Relaxed structures: amorphous SiO2/HfO2 with an oxide layer of 75% Lu and 25% Nd

Each slab has the added oxide between SiO2 below and HfO2 above. Learned potentials melted, quenched and relaxed it. DFT then relaxed only its middle, for up to 12 steps.

A slab (Hf24Lu6Nd2O108Si24), relaxed in r2SCAN:
164
Lattice="10.5 0 0 0 10.5 0 0 0 29" pbc="T T F"
O 7.506 3.908 5.044
O 5.923 6.235 5.234
O 10.264 2.8 5.322
Si 8.931 3.667 5.831
Si 6.281 4.722 5.806
O 4.933 3.802 5.878
O 3.517 6.931 5.863
O 5.306 8.948 5.876
O 1.143 0.468 5.952
O 2.437 2.69 5.958
O 9.44 5.187 6.14
Si 5.055 7.336 6.1
O 4.754 1.205 6.17
Si 0.943 2.064 6.237
O 1.452 8.335 6.358
Si 3.985 2.627 6.507
O 1.377 5.684 6.683
Si 4.836 10.209 6.835
Si 2.263 7.018 6.866
Si 1.723 9.815 6.937
O 8.547 2.899 7.213
O 6.855 5.044 7.295
O 3.308 9.922 7.262
Si 10.419 5.594 7.362
O 5.298 7.05 7.687
O 0.447 2.175 7.807
O 3.798 2.827 8.111
O 10.167 6.987 8.138
O 5.816 10.239 8.14
Si 6.586 6.3 8.279
O 7.691 7.498 8.344
Si 9.658 3 8.392
O 2.628 7.058 8.447
O 1.031 9.946 8.358
O 10.247 4.505 8.544
Si 9.103 7.734 9.082
O 9.238 9.277 9.396
Si 3.643 2.111 9.581
Si 6.035 0.261 9.707
O 6.199 5.702 9.727
O 2.712 0.782 9.823
O 9.147 2.63 9.85
O 5.189 1.669 9.872
Si 1.519 10.142 9.875
Si 2.626 7.182 10.041
O 7.579 0.401 10.168
O 1.998 8.642 10.444
O 9.108 6.901 10.482
O 3.005 3.273 10.565
O 0.254 0.183 10.704
O 1.897 5.825 10.676
O 4.144 7.188 10.659
Si 9.092 10.309 10.765
O 5.372 9.781 10.853
Si 5.556 6.464 10.995
Si 1.961 4.29 11.339
Si 9.49 2.764 11.437
O 0.462 3.563 11.523
O 6.77 7.382 11.619
Si 8.423 7.562 11.793
O 8.832 9.117 11.905
O 9.057 1.245 11.957
O 5.211 5.431 12.186
O 8.427 3.582 12.372
Si 5.296 10.052 12.467
O 5.11 1.162 12.711
O 2.573 4.505 12.819
O 8.797 6.612 13.035
Lu 7.111 5.107 13.248
O 4.545 8.814 13.214
Lu 7.247 1.686 13.344
O 6.745 9.974 13.329
Lu 3.871 2.805 13.592
Nd 3.818 6.643 13.737
O 2.619 1.332 14.092
O 5.98 3.43 14.133
Nd 10.354 5.381 14.352
O 6.143 6.676 14.518
Hf 6.341 8.636 14.817
O 1.935 5.938 15.09
O 8.31 1.326 15.187
O 8.129 4.655 15.161
O 0.071 3.276 15.338
Lu 1.593 1.704 15.734
O 3.064 3.492 15.66
O 0.43 10.385 15.765
O 4.248 5.777 15.925
O 7.849 9.023 15.938
O 4.811 9.194 15.927
O 9.713 6.778 16.017
Si 2.82 5.029 16.11
Hf 8.765 3.018 16.196
Lu 6.142 4.874 16.25
Hf 9.213 10.371 16.453
O 6.867 2.997 17.063
Si 8.914 6.28 17.26
O 7.282 6.471 17.468
O 9.528 1.664 17.58
O 9.216 4.654 17.625
Hf 4.069 9.823 17.563
O 2.773 0.922 17.671
O 2.314 5.094 17.657
O 2.662 8.585 18.198
O 5.669 0.51 18.371
O 5.577 4.79 18.486
O 9.404 9.821 18.554
O 9.562 6.772 18.713
O 5.134 8.287 18.835
Lu 6.155 2.771 18.962
O 1.081 2.979 19.323
Hf 6.14 6.502 19.284
Hf 9.477 1.25 19.523
Hf 2.404 1.516 19.546
Hf 2.549 4.603 19.481
O 3.79 2.983 19.642
O 8.38 2.98 19.65
Hf 9.452 4.677 19.616
Hf 6.115 9.752 19.83
O 7.441 8.222 19.942
Hf 9.514 8.347 19.88
O 3.917 6.137 20.121
Hf 2.84 8.228 20.061
O 7.724 5.531 20.244
O 3.955 10.199 20.223
O 7.74 0.42 20.281
O 0.734 0.524 20.265
O 0.784 5.369 20.269
O 0.932 8.338 20.293
O 2.458 1.745 21.873
O 5.959 1.749 21.873
O 9.459 1.744 21.874
O 2.457 6.992 21.857
O 5.955 6.996 21.856
O 9.461 6.993 21.86
O 2.458 4.463 22.058
O 5.96 4.467 22.06
O 9.462 4.463 22.056
O 2.457 9.717 22.064
O 5.959 9.721 22.068
O 9.457 9.717 22.064
Hf 0.71 5.579 22.339
Hf 4.208 5.579 22.338
Hf 7.712 5.579 22.337
Hf 0.708 0.331 22.356
Hf 4.208 0.331 22.355
Hf 7.709 0.333 22.357
Hf 2.457 8.238 23.446
Hf 5.957 8.239 23.446
Hf 9.458 8.241 23.447
Hf 2.459 2.994 23.455
Hf 5.96 2.997 23.455
Hf 9.461 2.997 23.454
O 0.712 1.698 23.832
O 4.21 1.697 23.831
O 7.71 1.699 23.832
O 0.711 6.943 23.816
O 4.207 6.942 23.814
O 7.706 6.944 23.81
O 0.708 4.141 23.873
O 4.208 4.14 23.871
O 7.712 4.142 23.87
O 0.706 9.385 23.877
O 4.206 9.383 23.875
O 7.709 9.385 23.879

A slab (Hf24Lu6Nd2O108Si24), relaxed in r2SCAN:
164
Lattice="10.5 0 0 0 10.5 0 0 0 29" pbc="T T F"
O 0.204 5.249 5.155
O 2.096 7.242 5.289
O 9.776 2.42 5.41
O 10 7.893 5.511
O 7.37 8.236 5.494
O 7.091 1.838 5.556
O 4.869 7.239 5.625
O 8.949 10.359 5.619
Si 0.604 6.722 5.776
Si 8.625 1.405 6.042
Si 10.411 3.842 5.992
Si 3.409 7.758 6.133
Si 8.78 8.806 6.092
O 4.255 3.054 6.16
O 3.461 9.398 6.158
Si 6.324 7.329 6.346
Si 5.748 2.313 6.443
O 7.015 5.874 6.535
O 1.421 3.504 6.575
O 9.135 4.276 6.905
O 5.224 0.851 6.964
Si 2.862 2.906 7.082
Si 3.783 0.12 7.189
O 2.651 1.291 7.151
O 6.499 3.457 7.315
Si 7.624 4.631 7.359
O 0.657 6.54 7.393
O 3.221 7.095 7.611
O 8.755 1.414 7.685
O 8.639 8.682 7.741
O 6.136 8.044 7.81
Si 1.826 6.92 8.435
O 3.176 3.6 8.54
O 3.758 9.966 8.65
Si 7.291 8.768 8.7
O 7.843 4.937 8.923
O 7.026 10.352 8.948
Si 8.025 1.096 9.137
O 1.69 8.367 9.232
O 7.088 2.351 9.553
O 2.128 5.834 9.571
Si 2.342 4.253 9.749
O 0.825 3.702 9.854
Si 2.85 9.353 9.883
Si 7.475 3.844 10.049
O 7.497 7.918 10.031
O 8.943 0.738 10.437
O 6.148 4.509 10.677
O 2.164 0.085 10.755
O 3.827 8.463 10.845
O 8.81 3.525 10.929
O 3.333 3.898 10.986
Si 10.425 3.566 11.203
Si 4.771 4.494 11.529
Si 7.559 7.902 11.644
O 0.617 2.242 11.836
O 4.372 6.011 11.867
Si 8.954 0.183 12.003
Si 1.319 0.755 12.011
O 0.017 4.907 12.105
O 8.474 6.654 12.097
Si 4.46 7.626 12.113
O 8.218 9.266 12.134
O 6.064 7.901 12.244
O 0.023 10.329 12.264
O 5.151 3.4 12.651
Si 9.338 5.622 13.007
O 8.196 1.114 13.117
O 2.27 0.908 13.332
O 3.736 8.006 13.482
O 8.28 4.502 13.582
Lu 3.517 2.656 13.845
Lu 7.041 2.834 13.773
O 2.279 4.271 14.019
O 10.068 6.225 14.312
Nd 1.965 6.945 14.704
O 10.147 10.219 15.029
O 5.219 3.011 15.111
O 0.025 3.258 15.209
Si 1.492 3.837 15.402
O 4.207 6.11 15.434
Hf 8.418 0.328 15.545
Lu 1.497 0.362 15.501
O 7.841 2.327 15.683
Lu 9.029 4.638 15.708
O 2.535 9.024 15.801
O 2.373 2.487 15.887
Nd 4.92 8.204 15.875
O 7.091 9.4 15.9
O 7.005 5.481 16.134
O 1.559 5.269 16.204
Hf 5.164 4.593 16.268
O 8.787 0.372 17.521
O 0.982 0.6 17.68
O 3.669 4.111 17.691
O 3.531 0.556 17.826
O 8.817 4.221 17.788
O 3.552 7.374 17.787
O 0.947 7.368 17.931
O 8.668 7.479 17.885
O 6.119 7.557 17.863
O 6.247 0.432 18
O 6.185 4.054 18.003
Lu 7.498 2.247 18.093
Lu 2.297 9.174 18.146
Hf 2.338 2.209 18.216
O 1.1 3.896 18.171
Hf 7.474 9.23 18.178
Hf 2.202 5.733 18.26
Hf 7.515 5.843 18.277
Hf 4.87 0.498 19.441
Hf 10.197 0.488 19.368
Hf 10.102 7.525 19.435
O 9.075 2.209 19.506
Hf 4.858 3.99 19.542
Hf 10.096 4.005 19.485
Hf 4.816 7.493 19.493
O 8.973 9.331 19.57
O 3.721 2.308 19.666
O 3.686 5.712 19.721
O 8.973 5.756 19.737
O 3.79 9.226 19.671
O 1.092 2.053 19.896
O 6.23 2.273 19.92
O 0.988 5.753 19.922
O 6.249 5.793 19.896
O 6.299 9.168 19.895
O 0.961 9.274 19.867
O 5.112 0.482 21.579
O 10.363 0.483 21.578
O 5.112 3.982 21.58
O 10.363 3.982 21.575
O 5.112 7.481 21.576
O 10.361 7.488 21.577
O 2.391 0.486 21.772
O 7.641 0.48 21.777
O 2.391 3.985 21.774
O 7.639 3.979 21.774
O 2.39 7.487 21.769
O 7.64 7.483 21.775
Hf 1.276 2.236 22.06
Hf 6.525 2.229 22.064
Hf 1.276 5.737 22.057
Hf 6.526 5.731 22.062
Hf 1.273 9.237 22.058
Hf 6.525 9.232 22.063
Hf 3.86 0.483 23.163
Hf 9.113 0.481 23.165
Hf 3.862 3.984 23.165
Hf 9.113 3.981 23.161
Hf 3.86 7.485 23.16
Hf 9.112 7.484 23.163
O 5.157 2.232 23.537
O 10.408 2.235 23.533
O 5.158 5.736 23.537
O 10.409 5.736 23.53
O 5.151 9.232 23.531
O 10.404 9.237 23.533
O 2.715 2.236 23.589
O 7.966 2.232 23.591
O 2.716 5.737 23.584
O 7.968 5.731 23.586
O 2.709 9.236 23.588
O 7.961 9.232 23.596

A slab (Hf24Lu6Nd2O108Si24), relaxed in r2SCAN:
164
Lattice="10.5 0 0 0 10.5 0 0 0 29" pbc="T T F"
O 7.592 0.254 5.262
O 5.003 0.852 5.252
O 8.409 8.034 5.267
O 2.281 0.068 5.538
O 10.147 10.115 5.488
O 7.334 5.437 5.639
O 4.732 4.597 5.702
O 6.743 2.852 5.807
Si 8.635 9.6 5.789
Si 6.46 1.243 5.922
O 3.147 2.494 6.005
O 2.041 4.934 5.975
Si 3.574 0.929 6.05
O 9.927 5.965 6.072
Si 8.407 6.592 6.097
Si 6.264 4.363 6.257
Si 3.355 4.049 6.39
Si 0.918 10.482 6.436
Si 0.693 5.272 6.843
O 0.814 1.424 7.159
O 8.428 9.501 7.398
O 3.861 0.274 7.526
O 6.341 0.931 7.514
O 0.218 3.897 7.508
O 7.872 6.981 7.589
O 0.94 9.397 7.64
O 5.873 8.886 7.705
O 6.105 4.55 7.889
O 3.555 4.084 8.016
O 1.153 6.205 8.071
Si 7.405 8.448 8.094
Si 0.314 2.493 8.249
Si 5.293 10.36 8.167
O 9.287 2.164 8.642
Si 4.897 4.13 8.929
Si 0.65 9.442 9.225
O 1.192 2.632 9.608
O 5.305 2.687 9.574
Si 0.585 6.375 9.62
O 9.804 10.252 9.553
O 7.521 8.555 9.68
O 5.027 10.349 9.726
O 0.508 7.979 9.839
Si 9.039 1.122 9.865
O 9.78 5.588 10.02
O 1.882 10.177 10.012
O 7.46 1.015 10.072
O 4.792 5.164 10.167
Si 6.525 2.273 10.585
O 1.695 6.021 10.848
O 7.427 3.481 10.998
Si 0.72 2.436 11.148
O 9.798 1.702 11.202
Si 7.288 8.22 11.241
Si 5.213 10.362 11.298
O 7.09 6.67 11.495
Si 2.143 0.003 11.57
Lu 8.505 5.171 11.694
O 5.697 1.377 11.755
Si 4.516 5.302 11.764
O 6.023 9.11 11.81
O 1.911 1.594 11.863
O 0.569 3.826 11.972
O 3.201 4.24 12.041
O 3.726 10.296 11.968
Si 1.736 4.944 12.091
O 8.525 8.879 12.069
O 4.11 6.78 12.183
O 1.389 9.566 12.591
O 5.59 4.591 12.746
Lu 2.369 7.685 12.761
O 1.516 5.797 13.433
O 9.43 6.776 13.353
Si 8.958 8.339 13.539
Nd 4.099 1.773 13.666
O 7.976 4.345 13.742
Si 6.4 4.288 14.141
O 9.829 9.41 14.296
O 7.636 8.077 14.563
O 5.18 10.476 14.569
O 5.57 3.051 14.8
O 2.17 7.942 14.838
O 2.327 1.18 14.866
Lu 8.506 5.996 15.17
Lu 1.074 9.896 15.216
O 6.353 5.374 15.352
Hf 6.106 9.07 15.443
O 2.592 4.458 15.506
Hf 1.538 6.212 15.576
O 10.181 4.525 15.903
O 4.883 7.678 15.925
Lu 1.366 2.749 15.954
O 10.448 1.137 16.1
O 10.317 7.121 16.146
Nd 4.605 4.387 16.696
O 3.023 2.378 17.42
O 2.716 6.494 17.362
O 5.939 9.653 17.366
O 8.239 6.135 17.516
O 0.605 9.447 17.459
O 8.511 2.423 17.695
O 3.294 9.53 17.701
O 8.57 9.489 17.683
Hf 9.473 4.293 17.759
Hf 9.78 0.678 17.853
Lu 4.568 0.857 17.887
Hf 4.456 7.825 17.865
O 5.688 2.821 18.007
Hf 9.832 7.787 17.978
O 0.552 3.124 18.101
O 5.364 5.872 18.259
O 0.134 5.75 18.556
Hf 1.899 9.584 19.141
O 0.766 0.812 19.236
Hf 7.168 2.391 19.211
Hf 2.077 2.488 19.202
Hf 1.942 6.184 19.248
Hf 7.067 6.224 19.198
Hf 7.152 9.581 19.166
O 5.938 7.986 19.319
O 0.743 7.932 19.445
O 6.006 0.708 19.45
O 8.101 4.34 19.566
O 2.879 4.354 19.631
O 3.265 0.832 19.679
O 8.513 0.757 19.674
O 3.24 7.774 19.671
O 8.453 7.772 19.667
O 2.007 2.568 21.331
O 7.256 2.571 21.343
O 2.005 6.072 21.336
O 7.252 6.074 21.348
O 2.003 9.563 21.331
O 7.25 9.566 21.344
O 4.536 2.567 21.533
O 9.783 2.569 21.537
O 4.535 6.067 21.529
O 9.781 6.069 21.536
O 4.532 9.564 21.538
O 9.779 9.564 21.541
Hf 3.423 0.815 21.815
Hf 8.671 0.816 21.826
Hf 3.421 4.316 21.814
Hf 8.669 4.317 21.829
Hf 3.418 7.815 21.817
Hf 8.665 7.817 21.831
Hf 0.761 2.565 22.92
Hf 6.006 2.565 22.926
Hf 0.755 6.065 22.922
Hf 6 6.066 22.93
Hf 0.759 9.563 22.921
Hf 6.004 9.564 22.93
O 2.054 0.813 23.285
O 4.859 0.817 23.349
O 7.301 0.818 23.297
O 10.114 0.817 23.349
O 2.054 4.312 23.289
O 4.857 4.319 23.346
O 7.3 4.313 23.304
O 2.054 7.818 23.296
O 4.857 7.813 23.349
O 7.3 7.821 23.309
O 10.113 4.319 23.351
O 10.112 7.813 23.353

A slab (Hf24Lu6Nd2O108Si24), relaxed in r2SCAN:
164
Lattice="10.5 0 0 0 10.5 0 0 0 29" pbc="T T F"
O 1.678 7.81 5.066
O 2.26 10.498 5.299
O 1.025 2.388 5.509
O 9.948 6.637 5.532
O 1.518 5.007 5.564
O 4.038 8.484 5.718
O 7.526 5.428 5.838
Si 1.042 6.544 5.848
Si 2.509 8.99 5.824
Si 2.102 1.363 6.174
O 3.497 2.172 6.164
O 5.747 3.474 6.239
O 5.216 6.1 6.199
O 5.687 0.768 6.324
Si 0.705 3.779 6.284
O 9.637 4.157 6.257
Si 9.001 5.64 6.386
Si 6.244 4.941 6.685
Si 4.938 7.596 6.727
Si 4.978 2.168 6.779
O 6.199 8.6 6.999
O 1.365 6.654 7.447
O 2.074 9.091 7.377
Si 6.011 10.142 7.466
O 1.629 1.094 7.723
O 0.963 3.523 7.886
O 8.922 6.267 7.878
O 7.383 0.137 8.133
O 4.189 7.248 8.095
O 9.574 1.588 8.182
O 6.573 4.87 8.292
O 4.911 2.234 8.422
Si 1.471 7.997 8.372
Si 0.591 2.062 8.526
O 4.709 10.22 8.491
O 10.448 8.305 8.799
Si 8.236 1.189 9.001
Si 9.265 7.218 9.157
Si 4.468 1.016 9.428
O 7.867 7.988 9.49
O 7.514 2.467 9.624
Si 3.971 7.237 9.662
O 2.429 7.774 9.71
Si 5.798 5.021 9.781
O 4.3 5.662 9.922
O 3.034 1.054 10.124
O 0.547 2.123 10.162
O 8.9 0.432 10.333
O 5.227 8.043 10.38
O 9.744 6.387 10.45
O 5.553 3.674 10.633
O 5.585 1.041 10.661
O 6.794 5.936 10.671
Si 6.829 7.562 10.671
Si 6.496 2.415 10.9
Si 10.247 0.922 11.074
O 0.909 10.298 11.218
Si 2.476 0.301 11.519
O 1.458 5.34 11.555
Si 10.478 5.929 11.845
O 3.507 9.694 11.928
O 7.18 8.274 12.031
Lu 1.16 3.402 12.166
O 10.005 1.752 12.439
O 7.085 2.343 12.359
O 9.716 4.537 12.39
Nd 5.652 9.763 12.549
O 2.265 1.484 12.614
O 10.43 7.017 13.015
Lu 8.475 3.299 13.581
Lu 0.726 1.032 14.255
O 1.25 3.261 14.319
O 6.916 0.055 14.393
O 5.1 8.402 14.361
O 9.569 9.909 14.354
O 1.738 9.525 14.461
Lu 0.004 8.073 14.736
O 3.605 6.061 14.933
Si 8.402 0.31 14.996
O 9.064 1.782 14.97
O 7.356 4.118 15.259
Si 4.653 7.19 15.316
Nd 2.678 4.191 15.721
O 4.349 0.36 15.996
O 8.929 7.259 15.998
Lu 6.052 9.494 16.106
O 5.95 6.676 16.163
Hf 2.568 9.639 16.168
O 1.377 0.863 16.315
O 4.85 3.41 16.286
Si 6.449 3.759 16.485
O 4.054 8.145 16.639
O 8.058 10.402 16.557
O 1.302 7.96 16.736
O 6.754 2.365 17.33
Hf 8.194 6.537 17.54
Hf 4.592 1.652 17.559
O 2.73 2.773 17.74
O 6.619 4.856 17.796
O 9.916 5.24 17.91
O 9.832 2.487 18.038
O 2.737 5.515 17.968
O 6.027 0.115 18.117
Lu 4.856 6.579 18.127
O 10.057 0.002 18.174
O 2.94 0.144 18.152
Hf 8.278 1.137 18.203
Hf 1.119 1.416 18.269
Hf 0.911 6.662 18.269
O 6.792 7.826 18.398
O 9.517 7.603 18.737
O 4.732 2.837 19.321
Hf 9.831 3.964 19.539
Hf 2.893 4.055 19.477
O 4.459 8.136 19.495
O 1.382 8.146 19.551
Hf 6.175 9.331 19.621
O 8.011 2.628 19.739
O 1.184 2.912 19.739
Hf 6.463 3.905 19.698
Hf 10.073 9.251 19.655
Hf 2.969 9.429 19.725
O 8.123 10.272 19.91
O 4.695 5.293 20.012
O 1.081 5.396 20.034
O 1.176 0.156 20.107
O 8.118 5.23 20.064
O 4.619 0.082 20.217
O 2.884 4.162 21.748
O 6.386 4.162 21.749
O 2.886 9.412 21.737
O 6.383 9.415 21.738
O 9.886 9.418 21.735
O 9.886 4.164 21.751
O 2.885 1.439 21.932
O 6.385 1.439 21.935
O 9.885 1.443 21.933
O 2.886 6.686 21.943
O 6.386 6.687 21.941
O 9.886 6.689 21.931
Hf 1.135 0.324 22.219
Hf 4.634 0.323 22.217
Hf 8.135 0.326 22.218
Hf 1.135 5.572 22.232
Hf 4.635 5.572 22.233
Hf 8.136 5.572 22.233
Hf 2.885 2.905 23.327
Hf 6.385 2.904 23.329
Hf 9.886 2.905 23.331
Hf 2.886 8.161 23.324
Hf 6.387 8.161 23.324
Hf 9.886 8.159 23.318
O 1.135 1.755 23.75
O 4.634 1.756 23.748
O 1.137 4.198 23.704
O 4.634 4.198 23.702
O 8.134 4.198 23.706
O 1.134 9.45 23.69
O 4.633 9.452 23.691
O 8.132 9.451 23.687
O 8.135 1.756 23.752
O 1.131 7.011 23.753
O 4.636 7.011 23.756
O 8.139 7.012 23.753

A slab (Hf24Lu6Nd2O108Si24), relaxed in r2SCAN:
164
Lattice="10.5 0 0 0 10.5 0 0 0 29" pbc="T T F"
O 0.426 2.668 5.117
O 3.056 2.138 5.239
O 5.72 2.302 5.182
O 8.345 2.953 5.269
O 6.562 4.777 5.747
Si 6.883 3.196 5.877
Si 4.426 1.811 6.03
Si 9.728 3.36 5.977
Si 1.737 2.535 6.073
O 10.031 4.957 6.103
O 4.343 6.039 6.072
O 3.531 8.483 6.15
O 1.696 6.511 6.251
O 4.562 0.267 6.406
Si 3.181 6.99 6.652
O 1.871 3.975 6.841
Si 5.746 5.693 6.796
Si 0.891 5.282 6.942
O 1.403 1.349 7.149
O 6.633 6.939 7.284
Si 4.098 9.515 7.273
O 4.299 2.592 7.453
O 6.863 2.815 7.472
O 9.836 2.84 7.532
O 9.449 0.381 8.006
Si 0.095 1.511 8.104
O 5.412 4.876 8.158
O 5.341 8.984 8.162
Si 5.512 3.273 8.272
O 3.284 7.019 8.286
O 7.892 8.933 8.334
O 2.936 9.624 8.424
O 0.522 5.616 8.481
Si 6.588 8.017 8.488
Si 8.556 10.162 9.127
Si 2.695 8.231 9.242
O 1.135 7.932 9.47
O 0.492 1.644 9.646
O 7.546 0.814 9.716
O 5.687 2.699 9.791
Si 0.519 6.467 9.84
O 6.563 7.362 9.935
O 9.22 9.5 10.43
Si 7.002 2.049 10.548
O 9.584 6.849 10.49
O 2.957 1.719 10.73
O 3.344 8.18 10.71
O 1.376 5.654 10.918
Si 1.388 1.698 11.013
O 7.914 3.286 11.13
Si 9.323 8.19 11.376
Si 6.459 7.793 11.473
O 0.971 3.117 11.748
O 5.518 9.117 11.767
O 1.045 0.413 11.937
O 5.285 6.782 12.046
Si 4.205 8.124 12.048
O 6.451 1.711 12.099
Lu 4.251 2.452 12.149
Si 1.668 4.545 12.062
O 7.896 7.875 12.147
O 3.272 4.391 12.204
O 10.422 8.502 12.492
Si 7.201 3.23 12.645
O 5.863 4.102 12.863
Si 0.204 10.088 13.071
O 9.277 0.258 13.289
O 1.109 5.16 13.477
O 3.527 7.985 13.464
O 3.817 1.349 13.84
Lu 4.52 5.581 13.77
O 8.085 3.125 13.939
O 1.155 9.665 14.321
Nd 7.549 0.589 14.727
Lu 3.421 9.974 14.715
O 3.153 4.285 14.916
Si 1.556 4.663 14.979
O 5.576 9.599 15.213
O 0.722 3.291 15.296
O 5.913 5.964 15.281
Nd 10.408 7.938 15.542
O 8.483 9.129 15.504
O 5.9 2.52 15.622
Lu 7.171 4.187 15.709
Lu 3.833 2.432 15.783
Lu 6.822 7.951 15.94
O 1.432 5.887 16.004
O 8.668 6.443 16.132
O 2.568 0.682 16.219
O 9.268 1.376 16.242
Si 10.154 2.744 16.414
O 9.066 3.881 16.752
O 0.608 2.39 17.703
O 0.571 7.619 17.684
O 3.902 1.998 17.948
O 3.749 7.21 17.927
O 6.879 7.179 17.936
O 6.961 4.647 17.954
O 3.665 4.667 17.995
Hf 8.826 5.793 18.018
O 7.148 9.838 17.992
O 7.124 1.839 18.058
O 0.198 10.201 18.071
Hf 8.828 0.618 18.241
Hf 2.055 0.701 18.186
Hf 1.967 6.054 18.184
O 3.789 9.96 18.176
O 0.205 5.037 18.331
Hf 5.469 0.695 18.512
Hf 5.304 5.947 18.464
O 8.994 7.379 19.369
Hf 7.222 3.254 19.542
Hf 0.238 8.616 19.451
O 9.103 2.114 19.553
Hf 3.682 3.301 19.563
Hf 0.274 3.412 19.553
Hf 3.663 8.509 19.566
Hf 7.201 8.469 19.552
O 1.982 2.123 19.712
O 1.924 7.361 19.764
O 5.448 2.112 19.933
O 5.398 7.344 19.922
O 1.953 9.889 19.945
O 5.431 4.632 20.014
O 8.82 4.596 19.95
O 2.028 4.662 19.988
O 5.529 9.872 20.04
O 8.898 9.859 19.956
O 0.199 3.482 21.673
O 3.701 3.482 21.67
O 7.209 3.48 21.673
O 0.199 8.733 21.662
O 3.7 8.734 21.663
O 7.204 8.729 21.665
O 0.199 0.76 21.857
O 3.703 0.76 21.859
O 7.202 0.757 21.854
O 0.197 6.007 21.865
O 3.699 6.006 21.866
O 7.202 6.006 21.865
Hf 1.949 10.146 22.143
Hf 5.451 10.143 22.146
Hf 8.95 10.139 22.143
Hf 1.947 4.893 22.155
Hf 5.45 4.894 22.157
Hf 8.949 4.889 22.16
Hf 0.198 7.481 23.249
Hf 3.697 7.482 23.249
Hf 0.199 2.225 23.252
Hf 3.702 2.229 23.252
Hf 7.203 2.222 23.252
Hf 7.2 7.479 23.251
O 1.952 3.519 23.627
O 5.449 3.52 23.626
O 8.951 3.517 23.635
O 1.946 8.773 23.615
O 5.446 8.774 23.621
O 8.95 8.772 23.621
O 1.95 1.078 23.671
O 5.454 1.078 23.675
O 8.948 1.073 23.673
O 1.947 6.332 23.679
O 5.449 6.334 23.679
O 8.947 6.33 23.682

A slab (Hf24Lu6Nd2O108Si24), relaxed in r2SCAN:
164
Lattice="10.5 0 0 0 10.5 0 0 0 29" pbc="T T F"
O 8.34 2.939 5.066
O 9.342 5.638 5.305
O 2.795 9.296 5.496
O 0.24 7.899 5.63
O 4.373 0.968 5.654
O 0.444 3.66 5.664
Si 9.357 4.074 5.752
O 2.63 5.498 5.771
O 7.881 7.636 6.027
O 5.598 9.187 6.076
O 5.832 3.13 6.194
Si 9.432 7.019 6.173
Si 4.148 9.952 6.202
O 2.979 3.093 6.271
Si 1.805 4.212 6.396
O 5.072 6.774 6.364
Si 1.552 8.604 6.369
Si 4.413 2.364 6.503
Si 7.42 2.819 6.474
Si 6.339 7.835 6.641
Si 3.541 6.37 6.819
O 8.438 3.956 7.15
O 2.469 7.542 7.234
O 0.802 9.751 7.233
O 7.462 1.465 7.408
O 9.897 6.681 7.713
O 3.784 10.035 7.794
O 1.189 4.68 7.853
O 4.423 2.023 8.091
O 3.766 5.393 8.094
O 6.7 7.83 8.218
Si 0.62 0.262 8.472
O 9.77 1.144 8.458
O 1.883 1.278 8.472
Si 3.447 0.871 8.656
Si 0.252 5.694 8.714
Si 8.202 1.289 8.862
O 7.659 10.242 9.354
O 1.531 6.385 9.49
Si 3.024 5.688 9.624
Si 7.017 8.714 9.557
O 9.628 5.324 9.809
O 7.914 2.482 9.857
O 0.728 9.982 9.859
O 3.981 0.845 10.186
O 8.029 7.599 10.246
O 5.619 8.79 10.346
O 4.116 6.597 10.384
Si 8.433 6.09 10.641
O 2.668 4.459 10.716
O 7.266 4.963 10.74
O 2.957 8.837 10.745
Si 7.264 3.359 11.044
O 5.66 3.007 11.143
Si 4.351 8.065 11.088
Si 1.478 9.363 11.153
Si 4.831 1.518 11.382
O 0.457 8.118 11.423
O 5.899 0.59 12.091
O 9.05 6.261 12.145
Si 2.001 4.515 12.24
O 3.753 2.19 12.392
O 8.001 2.993 12.425
O 1.013 5.78 12.401
Si 10.494 6.979 12.393
O 1.579 10.339 12.402
O 4.655 7.95 12.647
O 1.119 3.233 12.767
O 8.661 9.652 12.921
Lu 4.795 3.768 13.307
O 3.133 4.977 13.33
Lu 7.444 0.788 13.538
Lu 2.117 1.386 13.669
Lu 9.588 3.573 13.871
O 10.294 7.643 13.883
Si 8.97 8.7 14.122
O 5.972 2.326 14.458
Lu 4.707 8.906 14.503
O 3.943 0.399 14.682
O 7.956 7.563 14.742
O 8.68 2.039 15.011
O 3.552 2.888 14.957
O 6.682 9.92 15.006
O 8.122 4.678 15.124
O 2.719 8.15 15.115
O 0.226 4.864 15.157
O 0.971 0.619 15.262
Si 4.628 1.721 15.302
O 9.469 9.363 15.527
Nd 2.261 5.903 15.564
Hf 9.318 6.296 15.741
Hf 1.081 9.103 15.789
Hf 7.128 3.232 16.08
O 5.378 8.012 16.345
O 0.534 7.165 16.386
O 5.55 4.427 16.456
Hf 7.33 8.747 16.564
O 5.384 1.571 16.716
Nd 10.011 1.108 17.104
O 8.267 6.929 17.296
O 1.099 9.769 17.573
O 8.249 2.807 17.652
O 8.313 10.195 17.653
O 3.191 6.327 17.791
O 3.288 2.983 18.077
Hf 4.592 4.668 18.25
O 3.778 9.972 18.225
Hf 4.631 7.976 18.272
Hf 4.641 1.361 18.625
O 6.466 8.719 18.571
O 5.645 6.261 18.884
O 0.968 1.378 19.041
O 5.747 3.268 19.046
O 0.966 4.736 19.222
Lu 7.7 6.514 19.42
Hf 2.012 9.928 19.405
O 6.285 0.906 19.572
Hf 7.611 2.811 19.604
Hf 1.954 3.044 19.61
Hf 1.983 6.434 19.626
O 1.065 8.157 19.603
Hf 7.751 9.981 19.592
O 8.811 1.2 20.04
O 8.446 4.593 19.997
O 3.549 8.061 20.009
O 3.304 1.23 20.119
O 3.429 4.732 20.07
O 8.66 8.261 20.108
O 2.208 2.933 21.713
O 7.46 2.933 21.703
O 2.21 6.432 21.714
O 7.461 6.433 21.703
O 2.208 9.935 21.714
O 7.459 9.934 21.704
O 4.734 2.929 21.908
O 9.987 2.93 21.904
O 4.735 6.428 21.907
O 9.988 6.43 21.901
O 4.734 9.929 21.908
O 9.986 9.928 21.905
Hf 3.621 1.179 22.2
Hf 8.874 1.179 22.188
Hf 3.621 4.678 22.2
Hf 8.873 4.679 22.188
Hf 3.623 8.178 22.199
Hf 8.874 8.179 22.188
Hf 0.956 2.928 23.296
Hf 6.211 2.928 23.29
Hf 0.956 6.428 23.295
Hf 6.21 6.428 23.289
Hf 0.957 9.928 23.296
Hf 6.21 9.928 23.29
O 2.251 1.182 23.673
O 5.064 1.178 23.721
O 7.504 1.181 23.66
O 10.31 1.179 23.716
O 2.251 4.679 23.672
O 5.063 4.678 23.721
O 7.503 4.681 23.659
O 10.309 4.68 23.718
O 2.251 8.181 23.67
O 5.063 8.178 23.721
O 7.503 8.18 23.658
O 10.309 8.178 23.718
